Relaxed point defects in SbAsNAc3 (Pnma)

Each is one defect in a periodic cell, named by the atoms that it adds and removes. Nearby atoms may have rearranged, and its site needn't be the most stable one. Unless it was free, the lattice is the bulk crystal's, which may come from another functional.

Ac in place of one As atom (Ac37As11N12Sb12, charge +2, atomic moments summing to 0.7 μB), relaxed in r2SCAN+rVV10:
72
Lattice="-12.3547 0 0 0 0 -13.5361 0 -13.704 0" pbc="T T T"
Sb -3.871 -12.504 -13.379
Sb -3.971 -7.964 -13.375
Sb -3.883 -3.446 -13.396
Ac -10.824 -12.519 -12.501
Ac -10.785 -7.957 -12.487
Ac -10.83 -3.415 -12.481
Ac -7.045 -7.959 -11.576
Ac -7.051 -12.514 -11.545
Ac -7.056 -3.43 -11.516
As -0.13 -1.115 -11.057
As -0.119 -10.224 -11.046
As -0.135 -5.696 -11.037
Ac -3.325 -10.193 -10.833
Ac -3.346 -5.703 -10.802
Ac -3.328 -1.117 -10.821
N -9.299 -12.53 -10.703
N -9.298 -7.963 -10.683
N -9.305 -3.414 -10.689
N -3.089 -12.505 -9.691
N -3.085 -7.958 -9.6
N -3.118 -3.414 -9.639
Ac -9.517 -10.245 -9.496
Ac -9.525 -5.7 -9.485
Ac -9.541 -1.109 -9.533
As -6.305 -10.202 -9.346
As -6.315 -5.703 -9.299
As -6.309 -1.117 -9.307
Ac -0.831 -12.506 -8.811
Ac -0.827 -7.955 -8.754
Ac -0.853 -3.405 -8.795
Ac -4.649 -12.452 -7.989
Ac -4.652 -3.432 -7.878
Ac -4.631 -7.958 -7.828
Sb -10.206 -12.535 -6.929
Sb -10.043 -8.004 -6.876
Sb -10.228 -3.44 -6.921
Sb -2.283 -1.083 -6.718
Sb -2.244 -10.227 -6.647
Sb -2.236 -5.682 -6.642
Ac -8.061 -1.203 -5.843
Ac -7.682 -10.335 -5.728
Ac -7.724 -5.7 -5.708
Ac -11.439 -10.257 -4.799
Ac -11.493 -5.727 -4.794
Ac -11.686 -1.118 -4.776
Ac -4.84 -0.715 -4.759
As -6.054 -8.014 -4.231
As -6.125 -3.393 -4.205
Ac -2.6 -12.187 -3.961
Ac -2.836 -7.945 -4.044
Ac -2.825 -3.623 -4.016
N -9.448 -1.138 -3.968
N -9.171 -10.34 -3.942
N -9.242 -5.689 -3.926
N -3.274 -1.061 -2.97
Ac -9.034 -12.626 -2.751
N -3.019 -10.155 -2.767
N -3.08 -5.723 -2.806
Ac -9.003 -8.002 -2.743
Ac -9.088 -3.401 -2.745
As -12.221 -7.966 -2.519
As -12.321 -3.414 -2.524
As -12.228 -12.5 -2.444
Ac -5.306 -10.251 -1.923
Ac -5.364 -5.721 -1.94
Ac -5.417 -1.142 -1.523
Ac -1.632 -1.097 -1.139
Ac -1.527 -5.727 -1.004
Ac -1.493 -10.146 -0.939
Sb -8.411 -10.267 -0.172
Sb -8.429 -5.677 -0.167
Sb -8.492 -1.133 -0.105

Ac in place of one As atom (Ac37As11N12Sb12, charge +4), loosely relaxed in r2SCAN+rVV10:
72
Lattice="-12.3547 0 0 0 0 -13.5361 0 -13.704 0" pbc="T T T"
Sb -3.901 -12.504 -13.381
Sb -3.967 -7.951 -13.368
Sb -3.864 -3.43 -13.404
Ac -10.82 -12.513 -12.505
Ac -10.774 -7.963 -12.493
Ac -10.828 -3.421 -12.496
Ac -7.042 -7.962 -11.557
Ac -7.057 -12.51 -11.52
Ac -7.062 -3.429 -11.493
As -0.13 -10.227 -11.065
As -0.137 -5.708 -11.062
As -0.154 -1.112 -11.108
Ac -3.334 -10.19 -10.835
Ac -3.346 -5.726 -10.816
Ac -3.33 -1.119 -10.808
N -9.313 -12.534 -10.696
N -9.298 -7.969 -10.678
N -9.315 -3.399 -10.69
N -3.098 -12.497 -9.679
N -3.119 -3.427 -9.664
N -3.094 -7.964 -9.602
Ac -9.521 -10.241 -9.496
Ac -9.521 -5.706 -9.497
Ac -9.567 -1.105 -9.549
As -6.306 -10.216 -9.311
As -6.31 -5.715 -9.292
As -6.314 -1.115 -9.23
Ac -0.835 -3.432 -8.855
Ac -0.815 -12.502 -8.843
Ac -0.827 -7.96 -8.78
Ac -4.618 -12.444 -7.969
Ac -4.632 -3.472 -7.904
Ac -4.628 -7.964 -7.814
Sb -10.196 -12.526 -6.914
Sb -10.035 -7.989 -6.882
Sb -10.248 -3.445 -6.926
Sb -2.194 -1.12 -6.761
Sb -2.229 -10.24 -6.645
Sb -2.218 -5.691 -6.649
Ac -8.126 -1.235 -5.897
Ac -7.695 -10.282 -5.729
Ac -7.72 -5.72 -5.71
Ac -4.721 -0.85 -4.882
Ac -11.439 -10.214 -4.808
Ac -11.49 -5.732 -4.793
Ac -11.668 -1.118 -4.763
As -6.051 -8.006 -4.224
As -6.134 -3.376 -4.196
Ac -2.838 -7.946 -4.041
Ac -2.798 -3.695 -4.013
N -9.392 -1.128 -3.959
Ac -2.605 -12.139 -3.937
N -9.176 -10.322 -3.939
N -9.234 -5.677 -3.923
N -3.398 -0.987 -2.989
N -3.078 -5.737 -2.795
Ac -9.07 -12.583 -2.743
N -3.04 -10.152 -2.743
Ac -8.999 -7.979 -2.72
Ac -9.097 -3.412 -2.72
As -12.246 -12.496 -2.473
As -12.222 -7.966 -2.517
As -12.329 -3.394 -2.514
Ac -5.324 -10.186 -1.866
Ac -5.37 -5.735 -1.919
Ac -5.445 -1.167 -1.485
Ac -1.636 -1.089 -1.121
Ac -1.51 -5.736 -0.988
Ac -1.492 -10.129 -0.914
Sb -8.405 -10.273 -0.165
Sb -8.414 -5.669 -0.149
Sb -8.492 -1.121 -0.12

Ac in place of one As atom (Ac37As11N12Sb12, charge -2), relaxed in r2SCAN+rVV10:
72
Lattice="-12.3547 0 0 0 0 -13.5361 0 -13.704 0" pbc="T T T"
Sb -3.847 -12.562 -13.394
Sb -3.926 -7.959 -13.358
Sb -3.91 -3.466 -13.374
Ac -10.784 -12.559 -12.517
Ac -10.797 -7.972 -12.452
Ac -10.799 -3.447 -12.454
Ac -7.022 -12.553 -11.611
Ac -7.024 -7.977 -11.563
Ac -7.023 -3.441 -11.567
As -0.083 -10.263 -11.03
As -0.111 -5.709 -10.962
As -0.09 -1.158 -11.03
Ac -3.311 -10.269 -10.83
Ac -3.317 -1.142 -10.835
N -9.266 -12.558 -10.715
N -9.275 -7.976 -10.678
Ac -3.338 -5.699 -10.738
N -9.271 -3.442 -10.686
N -3.035 -12.563 -9.75
N -3.119 -8.009 -9.582
N -3.124 -3.413 -9.579
Ac -9.504 -10.292 -9.499
Ac -9.502 -5.711 -9.459
Ac -9.507 -1.126 -9.511
As -6.296 -10.268 -9.426
As -6.301 -1.151 -9.43
As -6.292 -5.704 -9.271
Ac -0.85 -12.556 -8.776
Ac -0.875 -8.011 -8.708
Ac -0.878 -3.398 -8.706
Ac -4.636 -12.568 -7.985
Ac -4.675 -8.066 -7.815
Ac -4.683 -3.342 -7.811
Sb -10.225 -12.564 -6.932
Sb -10.15 -7.999 -6.899
Sb -10.164 -3.433 -6.909
Sb -2.299 -10.319 -6.636
Sb -2.279 -5.703 -6.649
Sb -2.289 -1.1 -6.631
Ac -7.857 -10.27 -5.764
Ac -7.885 -1.189 -5.783
Ac -7.715 -5.716 -5.687
Ac -5.722 -12.606 -4.937
Ac -11.57 -10.292 -4.768
Ac -11.509 -5.712 -4.781
Ac -11.584 -1.139 -4.765
As -6.064 -8.009 -4.224
As -6.07 -3.405 -4.223
Ac -2.858 -7.999 -4.065
Ac -2.864 -3.416 -4.053
Ac -2.541 -12.547 -3.892
N -9.375 -10.257 -3.928
N -9.264 -5.709 -3.936
N -9.387 -1.176 -3.927
N -3.081 -5.717 -2.859
Ac -8.96 -12.578 -2.789
N -3.005 -10.244 -2.817
N -3 -1.166 -2.818
Ac -9.035 -8.034 -2.748
Ac -9.039 -3.398 -2.744
As -12.253 -7.968 -2.517
As -12.257 -3.459 -2.511
As -12.159 -12.559 -2.381
Ac -5.343 -5.71 -2.017
Ac -5.269 -10.252 -1.899
Ac -5.258 -1.164 -1.876
Ac -1.575 -5.715 -1.063
Ac -1.509 -10.217 -0.998
Ac -1.503 -1.191 -1.003
Sb -8.416 -10.252 -0.155
Sb -8.434 -5.713 -0.16
Sb -8.417 -1.166 -0.146

Ac in place of one As atom (Ac37As11N12Sb12, charge +3, atomic moments summing to 0.3 μB), relaxed in r2SCAN+rVV10:
72
Lattice="-12.3547 0 0 0 0 -13.5361 0 -13.704 0" pbc="T T T"
Sb -3.861 -12.499 -13.377
Sb -3.964 -7.956 -13.371
Sb -3.868 -3.446 -13.389
Ac -10.829 -12.513 -12.501
Ac -10.786 -7.955 -12.489
Ac -10.829 -3.42 -12.491
Ac -7.039 -7.956 -11.562
Ac -7.048 -12.509 -11.537
Ac -7.056 -3.428 -11.505
As -0.122 -10.221 -11.052
As -0.141 -1.117 -11.084
As -0.134 -5.698 -11.043
Ac -3.325 -10.189 -10.829
Ac -3.342 -5.712 -10.8
Ac -3.327 -1.116 -10.814
N -9.299 -12.53 -10.708
N -9.297 -7.96 -10.685
N -9.307 -3.406 -10.694
N -3.086 -12.506 -9.692
N -3.086 -7.959 -9.596
N -3.119 -3.414 -9.643
Ac -9.561 -1.103 -9.554
Ac -9.521 -10.237 -9.499
Ac -9.524 -5.703 -9.488
As -6.307 -10.205 -9.337
As -6.312 -5.703 -9.294
As -6.313 -1.119 -9.272
Ac -0.824 -12.502 -8.827
Ac -0.825 -7.956 -8.756
Ac -0.847 -3.412 -8.818
Ac -4.643 -12.448 -7.991
Ac -4.641 -3.445 -7.883
Ac -4.63 -7.96 -7.823
Sb -10.203 -12.534 -6.928
Sb -10.044 -8.001 -6.875
Sb -10.243 -3.439 -6.923
Sb -2.243 -1.091 -6.722
Sb -2.246 -10.236 -6.644
Sb -2.234 -5.681 -6.643
Ac -8.098 -1.234 -5.904
Ac -7.684 -10.338 -5.727
Ac -7.72 -5.727 -5.716
Ac -11.455 -10.243 -4.814
Ac -11.494 -5.732 -4.797
Ac -11.663 -1.114 -4.772
Ac -4.789 -0.77 -4.81
As -6.055 -8.019 -4.228
As -6.146 -3.367 -4.204
Ac -2.839 -7.942 -4.043
Ac -2.815 -3.644 -4.008
N -9.387 -1.128 -3.973
Ac -2.631 -12.163 -3.932
N -9.182 -10.337 -3.946
N -9.237 -5.683 -3.934
N -3.337 -1.068 -2.967
N -3.034 -10.144 -2.75
N -3.084 -5.725 -2.797
Ac -9.059 -12.596 -2.743
Ac -9.01 -7.999 -2.744
Ac -9.09 -3.413 -2.736
As -12.242 -12.498 -2.468
As -12.225 -7.968 -2.525
As -12.317 -3.408 -2.526
Ac -5.319 -10.227 -1.884
Ac -5.368 -5.73 -1.923
Ac -5.403 -1.15 -1.466
Ac -1.62 -1.099 -1.142
Ac -1.516 -5.733 -1
Ac -1.486 -10.138 -0.931
Sb -8.414 -10.265 -0.166
Sb -8.422 -5.675 -0.159
Sb -8.486 -1.123 -0.12

Ac in place of one As atom (Ac37As11N12Sb12, charge +5, atomic moments summing to 0.3 μB), loosely relaxed in r2SCAN+rVV10:
72
Lattice="-12.3547 0 0 0 0 -13.5361 0 -13.704 0" pbc="T T T"
Sb -3.906 -12.507 -13.405
Sb -3.961 -7.937 -13.358
Sb -3.855 -3.447 -13.397
Ac -10.821 -12.516 -12.515
Ac -10.775 -7.965 -12.499
Ac -10.828 -3.428 -12.505
Ac -7.064 -12.512 -11.526
Ac -7.046 -7.966 -11.548
Ac -7.067 -3.431 -11.488
As -0.141 -10.234 -11.064
As -0.14 -5.717 -11.063
As -0.168 -1.115 -11.122
Ac -3.344 -10.188 -10.833
Ac -3.347 -5.732 -10.806
Ac -3.343 -1.136 -10.812
N -9.322 -12.536 -10.703
N -9.304 -7.973 -10.681
N -9.32 -3.402 -10.694
N -3.108 -12.507 -9.683
N -3.126 -3.426 -9.663
N -3.098 -7.975 -9.596
Ac -9.575 -1.108 -9.567
Ac -9.527 -10.245 -9.509
Ac -9.529 -5.709 -9.5
As -6.312 -10.222 -9.304
As -6.316 -5.721 -9.285
As -6.324 -1.118 -9.216
Ac -0.816 -12.513 -8.851
Ac -0.841 -3.438 -8.868
Ac -0.833 -7.973 -8.776
Ac -4.615 -12.451 -7.982
Ac -4.643 -3.477 -7.896
Ac -4.629 -7.973 -7.804
Sb -10.198 -12.529 -6.912
Sb -10.041 -7.978 -6.886
Sb -10.261 -3.449 -6.928
Sb -2.227 -1.133 -6.744
Sb -2.245 -10.27 -6.623
Sb -2.213 -5.694 -6.65
Ac -8.134 -1.27 -5.949
Ac -7.743 -10.224 -5.777
Ac -7.713 -5.719 -5.718
Ac -4.725 -0.783 -4.868
Ac -11.451 -10.199 -4.809
Ac -11.479 -5.729 -4.777
Ac -11.659 -1.121 -4.761
As -6.05 -8.017 -4.229
As -6.097 -3.345 -4.244
N -9.182 -10.327 -3.958
Ac -2.831 -7.948 -4.041
Ac -2.784 -3.7 -4.013
N -9.37 -1.118 -3.984
Ac -2.552 -12.136 -3.876
N -9.215 -5.667 -3.922
N -3.408 -0.962 -2.987
N -3.073 -5.737 -2.796
Ac -9.087 -12.575 -2.75
N -3.031 -10.145 -2.716
Ac -8.996 -7.978 -2.721
Ac -9.079 -3.402 -2.727
As -12.223 -12.491 -2.452
As -12.217 -7.962 -2.511
As -12.316 -3.388 -2.508
Ac -5.366 -5.736 -1.929
Ac -5.306 -10.139 -1.824
Ac -5.434 -1.217 -1.461
Ac -1.625 -1.098 -1.097
Ac -1.504 -5.736 -0.981
Ac -1.475 -10.107 -0.883
Sb -8.404 -10.274 -0.178
Sb -8.407 -5.67 -0.152
Sb -8.489 -1.119 -0.131

Ac in place of one As atom (Ac37As11N12Sb12, charge -3, atomic moments summing to 0.3 μB), relaxed in r2SCAN+rVV10:
72
Lattice="-12.3547 0 0 0 0 -13.5361 0 -13.704 0" pbc="T T T"
Sb -3.817 -12.561 -13.377
Sb -3.932 -7.971 -13.366
Sb -3.916 -3.454 -13.372
Ac -10.789 -12.553 -12.532
Ac -10.798 -7.971 -12.459
Ac -10.804 -3.443 -12.457
Ac -7.016 -12.556 -11.617
Ac -7.027 -7.976 -11.566
Ac -7.028 -3.437 -11.568
As -0.091 -10.262 -11.025
As -0.116 -5.711 -10.968
As -0.098 -1.156 -11.028
Ac -3.328 -10.27 -10.817
Ac -3.334 -1.134 -10.82
N -9.261 -12.56 -10.729
N -9.276 -7.974 -10.686
Ac -3.342 -5.695 -10.745
N -9.278 -3.438 -10.689
N -3.056 -12.561 -9.721
N -3.13 -8 -9.58
N -3.133 -3.419 -9.574
Ac -9.507 -10.299 -9.519
Ac -9.509 -5.713 -9.464
Ac -9.513 -1.12 -9.521
As -6.296 -10.269 -9.419
As -6.308 -1.149 -9.412
As -6.293 -5.702 -9.269
Ac -0.857 -12.551 -8.766
Ac -0.883 -8.002 -8.707
Ac -0.885 -3.401 -8.709
Ac -4.633 -12.565 -7.93
Ac -4.675 -8.069 -7.807
Ac -4.682 -3.335 -7.801
Sb -10.226 -12.563 -6.94
Sb -10.167 -7.995 -6.922
Sb -10.172 -3.439 -6.919
Sb -2.281 -10.317 -6.626
Sb -2.294 -5.704 -6.638
Sb -2.272 -1.1 -6.626
Ac -7.881 -10.232 -5.8
Ac -7.904 -1.221 -5.82
Ac -7.719 -5.722 -5.682
Ac -5.732 -12.597 -4.844
Ac -11.566 -10.304 -4.753
Ac -11.517 -5.718 -4.789
Ac -11.576 -1.136 -4.75
As -6.07 -8.008 -4.214
As -6.081 -3.408 -4.223
Ac -2.858 -8.008 -4.063
Ac -2.866 -3.408 -4.052
Ac -2.501 -12.553 -3.915
N -9.366 -10.228 -3.941
N -9.274 -5.716 -3.94
N -9.374 -1.195 -3.94
N -3.082 -5.715 -2.861
Ac -8.917 -12.581 -2.814
N -2.981 -10.256 -2.825
N -2.977 -1.163 -2.823
Ac -9.03 -8.033 -2.736
Ac -9.032 -3.405 -2.74
As -12.255 -7.963 -2.522
As -12.254 -3.463 -2.52
As -12.131 -12.563 -2.36
Ac -5.338 -5.709 -2.01
Ac -5.26 -10.298 -1.921
Ac -5.253 -1.126 -1.903
Ac -1.578 -5.714 -1.067
Ac -1.496 -10.225 -1.003
Ac -1.49 -1.198 -1.003
Sb -8.428 -10.253 -0.159
Sb -8.427 -5.708 -0.158
Sb -8.418 -1.17 -0.156

Ac in place of one Sb atom (Ac37As12N12Sb11, charge +2), relaxed in r2SCAN+rVV10:
72
Lattice="-12.3547 0 0 0 0 -13.5361 0 -13.704 0" pbc="T T T"
Sb -3.91 -7.99 -13.374
Sb -3.91 -3.424 -13.371
Sb -3.974 -12.568 -13.329
Ac -10.88 -7.885 -12.61
Ac -10.879 -3.527 -12.605
Ac -10.788 -12.565 -12.286
Ac -6.984 -7.921 -11.658
Ac -6.993 -3.5 -11.655
Ac -6.99 -12.569 -11.568
As -0.143 -10.215 -11.038
As -0.134 -5.706 -10.991
As -0.141 -1.207 -11.027
Ac -3.339 -10.277 -10.793
N -9.288 -7.812 -10.83
Ac -3.34 -5.707 -10.805
N -9.298 -3.601 -10.82
Ac -3.336 -1.125 -10.787
N -9.257 -12.566 -10.322
Ac -9.607 -9.81 -9.654
N -3.045 -12.559 -9.594
N -3.175 -8.015 -9.601
N -3.177 -3.408 -9.6
Ac -9.603 -1.597 -9.646
Ac -9.548 -5.711 -9.467
As -6.32 -5.71 -9.335
As -6.428 -10.365 -9.167
As -6.425 -1.056 -9.167
Ac -0.82 -12.554 -8.745
Ac -0.92 -7.975 -8.707
Ac -0.927 -3.439 -8.701
Ac -8.637 -12.538 -8.046
Ac -4.68 -7.982 -7.822
Ac -4.682 -3.437 -7.823
Ac -4.503 -12.558 -7.734
Sb -10.123 -8.032 -6.909
Sb -10.115 -3.403 -6.896
Sb -2.232 -10.27 -6.606
Sb -2.316 -5.714 -6.624
Sb -2.225 -1.147 -6.606
Ac -7.764 -5.715 -5.707
Ac -7.55 -10.161 -5.59
Ac -7.553 -1.252 -5.594
Ac -11.462 -10.319 -4.793
Ac -11.567 -5.716 -4.781
Ac -11.461 -1.108 -4.797
As -6.052 -12.559 -4.164
As -6.069 -7.934 -4.173
As -6.073 -3.491 -4.175
Ac -2.841 -12.566 -4.021
Ac -2.857 -8.012 -4.033
Ac -2.856 -3.403 -4.042
N -9.219 -10.323 -3.93
N -9.309 -5.716 -3.939
N -9.221 -1.088 -3.93
N -3.059 -5.71 -2.868
N -3.095 -10.296 -2.817
N -3.097 -1.132 -2.815
Ac -8.993 -12.568 -2.659
Ac -9.039 -7.975 -2.732
Ac -9.04 -3.447 -2.734
As -12.224 -12.559 -2.511
As -12.24 -8.021 -2.533
As -12.24 -3.405 -2.536
Ac -5.307 -5.714 -1.952
Ac -5.328 -10.286 -1.94
Ac -5.336 -1.141 -1.942
Ac -1.575 -5.711 -1.086
Ac -1.555 -10.295 -1.043
Ac -1.55 -1.124 -1.048
Sb -8.389 -5.705 -0.244
Sb -8.505 -10.287 -0.018
Sb -8.495 -1.133 -0.031

Ac in place of one Sb atom (Ac37As12N12Sb11, charge +4, atomic moments summing to 0.7 μB), loosely relaxed in r2SCAN+rVV10:
72
Lattice="-12.3547 0 0 0 0 -13.5361 0 -13.704 0" pbc="T T T"
Sb -3.896 -8.014 -13.369
Sb -3.898 -3.405 -13.365
Sb -3.943 -12.563 -13.324
Ac -10.851 -7.985 -12.515
Ac -10.853 -3.444 -12.52
Ac -10.794 -12.564 -12.402
Ac -6.995 -8.005 -11.566
Ac -6.995 -3.421 -11.568
Ac -7.078 -12.56 -11.415
As -0.122 -10.26 -11.019
As -0.079 -5.715 -10.994
As -0.12 -1.17 -11.016
Ac -3.321 -10.265 -10.789
Ac -3.289 -5.711 -10.831
Ac -3.319 -1.152 -10.786
N -9.287 -7.976 -10.716
N -9.29 -3.45 -10.719
N -9.348 -12.564 -10.487
N -3.091 -12.563 -9.594
Ac -9.542 -10.098 -9.56
N -3.087 -7.978 -9.607
N -3.086 -3.447 -9.605
Ac -9.541 -1.337 -9.564
Ac -9.488 -5.716 -9.5
As -6.282 -5.713 -9.325
As -6.338 -10.264 -9.183
As -6.336 -1.164 -9.183
Ac -0.895 -12.561 -8.781
Ac -0.833 -7.998 -8.743
Ac -0.835 -3.428 -8.742
Ac -4.617 -12.563 -7.785
Ac -4.581 -7.947 -7.841
Ac -4.582 -3.478 -7.84
Sb -10.049 -8.03 -6.835
Sb -10.043 -3.377 -6.834
Ac -9.784 -12.562 -6.662
Sb -2.281 -10.271 -6.631
Sb -2.209 -5.714 -6.583
Sb -2.271 -1.151 -6.631
Ac -7.439 -10.084 -5.792
Ac -7.44 -1.333 -5.788
Ac -7.69 -5.709 -5.698
N -9.464 -11.028 -4.857
Ac -11.546 -5.709 -4.811
N -9.463 -0.391 -4.849
Ac -11.754 -10.127 -4.748
Ac -11.75 -1.291 -4.738
As -6.077 -12.559 -4.277
As -6.13 -7.949 -4.059
As -6.124 -3.471 -4.066
Ac -2.861 -12.559 -4.041
Ac -2.9 -7.981 -3.99
Ac -2.895 -3.434 -3.991
N -9.243 -5.712 -3.885
Ac -9.062 -12.56 -2.911
N -3.043 -10.276 -2.824
N -3.069 -5.71 -2.797
N -3.041 -1.146 -2.824
As -12.251 -12.559 -2.585
Ac -9.014 -7.78 -2.611
Ac -9.013 -3.643 -2.616
As -12.194 -7.968 -2.49
As -12.189 -3.449 -2.482
Ac -5.29 -10.314 -1.889
Ac -5.29 -1.107 -1.891
Ac -5.281 -5.708 -1.835
Ac -1.527 -10.309 -1.029
Ac -1.529 -5.71 -1.029
Ac -1.527 -1.109 -1.029
Sb -8.457 -10.292 -0.188
Sb -8.452 -1.138 -0.187
Sb -8.425 -5.712 -0.102

Ac in place of one Sb atom (Ac37As12N12Sb11, charge +6), relaxed in r2SCAN+rVV10:
72
Lattice="-12.3547 0 0 0 0 -13.5361 0 -13.704 0" pbc="T T T"
Sb -3.915 -8.009 -13.374
Sb -3.921 -3.404 -13.368
Sb -3.973 -12.566 -13.339
Ac -10.854 -7.963 -12.543
Ac -10.854 -3.455 -12.542
Ac -10.797 -12.569 -12.444
Ac -6.989 -7.987 -11.559
Ac -6.99 -3.431 -11.555
Ac -7.091 -12.568 -11.411
As -0.149 -10.246 -11.075
As -0.154 -1.181 -11.067
As -0.102 -5.713 -11.018
Ac -3.356 -10.252 -10.816
Ac -3.317 -5.71 -10.828
Ac -3.355 -1.173 -10.811
N -9.282 -7.971 -10.734
N -9.288 -3.446 -10.728
N -9.371 -12.565 -10.509
N -3.096 -12.562 -9.627
Ac -9.573 -10.088 -9.621
N -3.106 -7.995 -9.616
N -3.104 -3.432 -9.612
Ac -9.578 -1.34 -9.61
Ac -9.509 -5.716 -9.52
As -6.289 -5.714 -9.278
As -6.378 -10.291 -9.098
As -6.381 -1.144 -9.099
Ac -0.919 -12.56 -8.915
Ac -0.831 -7.985 -8.774
Ac -0.832 -3.44 -8.771
Ac -4.591 -12.565 -7.754
Ac -4.556 -7.955 -7.828
Ac -4.558 -3.475 -7.824
Sb -10.092 -8.059 -6.857
Sb -10.09 -3.352 -6.843
Sb -2.127 -10.307 -6.63
Sb -2.205 -5.715 -6.592
Sb -2.129 -1.111 -6.633
Ac -9.664 -12.556 -6.517
Ac -7.447 -9.976 -5.79
Ac -7.45 -1.437 -5.793
Ac -7.713 -5.713 -5.72
N -9.474 -11.013 -4.822
Ac -11.55 -5.714 -4.803
N -9.48 -0.399 -4.827
Ac -11.749 -10.065 -4.62
Ac -11.75 -1.35 -4.626
As -6.12 -12.56 -4.455
As -6.113 -7.933 -4.073
As -6.11 -3.487 -4.084
Ac -2.843 -12.56 -4.034
Ac -2.879 -7.97 -3.987
Ac -2.878 -3.446 -3.995
N -9.248 -5.716 -3.886
Ac -9.02 -12.563 -2.85
N -3.042 -10.279 -2.831
N -3.059 -5.707 -2.805
N -3.041 -1.145 -2.834
As -12.22 -12.558 -2.572
Ac -8.995 -7.771 -2.599
Ac -8.998 -3.656 -2.606
As -12.183 -7.938 -2.434
As -12.18 -3.479 -2.441
Ac -5.285 -10.294 -1.892
Ac -5.288 -1.125 -1.897
Ac -5.277 -5.706 -1.837
Ac -1.545 -10.312 -1.006
Ac -1.549 -5.708 -0.999
Ac -1.544 -1.116 -1.012
Sb -8.444 -10.286 -0.177
Sb -8.439 -1.15 -0.188
Sb -8.402 -5.708 -0.102

Ac in place of one Sb atom (Ac37As12N12Sb11, charge +3, atomic moments summing to 0.3 μB), relaxed in r2SCAN+rVV10:
72
Lattice="-12.3547 0 0 0 0 -13.5361 0 -13.704 0" pbc="T T T"
Sb -3.886 -8.011 -13.358
Sb -3.886 -3.411 -13.354
Sb -3.932 -12.562 -13.32
Ac -10.86 -7.982 -12.492
Ac -10.862 -3.449 -12.499
Ac -10.804 -12.564 -12.396
Ac -6.999 -8.01 -11.579
Ac -6.997 -3.417 -11.583
Ac -7.082 -12.56 -11.428
As -0.122 -10.261 -11.018
As -0.073 -5.714 -10.964
As -0.122 -1.168 -11.016
Ac -3.314 -10.281 -10.779
Ac -3.268 -5.709 -10.828
Ac -3.315 -1.134 -10.779
N -9.286 -7.969 -10.716
N -9.288 -3.457 -10.721
N -9.345 -12.562 -10.485
N -3.102 -12.564 -9.59
Ac -9.549 -10.102 -9.553
N -3.068 -7.974 -9.599
N -3.068 -3.449 -9.596
Ac -9.544 -1.331 -9.568
Ac -9.493 -5.717 -9.485
As -6.284 -5.713 -9.356
As -6.335 -10.248 -9.23
As -6.336 -1.173 -9.223
Ac -0.872 -12.558 -8.731
Ac -0.824 -8.016 -8.725
Ac -0.825 -3.409 -8.723
Ac -4.593 -7.946 -7.865
Ac -4.595 -3.477 -7.865
Ac -4.646 -12.56 -7.811
Sb -10.004 -8.026 -6.828
Sb -10.01 -3.374 -6.831
Ac -9.687 -12.571 -6.679
Sb -2.349 -10.267 -6.631
Sb -2.219 -5.712 -6.586
Sb -2.346 -1.156 -6.631
Ac -7.404 -10.1 -5.759
Ac -7.402 -1.321 -5.756
Ac -7.681 -5.707 -5.681
N -9.441 -11.015 -4.83
Ac -11.735 -10.176 -4.812
Ac -11.544 -5.709 -4.843
Ac -11.734 -1.244 -4.794
N -9.437 -0.418 -4.815
As -6.074 -12.56 -4.191
Ac -2.872 -12.558 -4.037
Ac -2.908 -7.992 -3.998
As -6.13 -7.947 -4.032
As -6.128 -3.473 -4.035
Ac -2.903 -3.425 -3.993
N -9.253 -5.708 -3.886
Ac -9.07 -12.562 -2.893
N -3.055 -10.276 -2.818
N -3.078 -5.713 -2.805
N -3.053 -1.146 -2.818
As -12.259 -12.558 -2.564
Ac -9.04 -7.798 -2.641
Ac -9.038 -3.621 -2.643
As -12.213 -7.98 -2.536
As -12.21 -3.441 -2.525
Ac -5.295 -10.315 -1.869
Ac -5.294 -1.109 -1.871
Ac -5.282 -5.707 -1.823
Ac -1.527 -5.712 -1.059
Ac -1.518 -10.3 -1.043
Ac -1.518 -1.115 -1.041
Sb -8.475 -10.285 -0.193
Sb -8.468 -1.141 -0.187
Sb -8.448 -5.713 -0.127
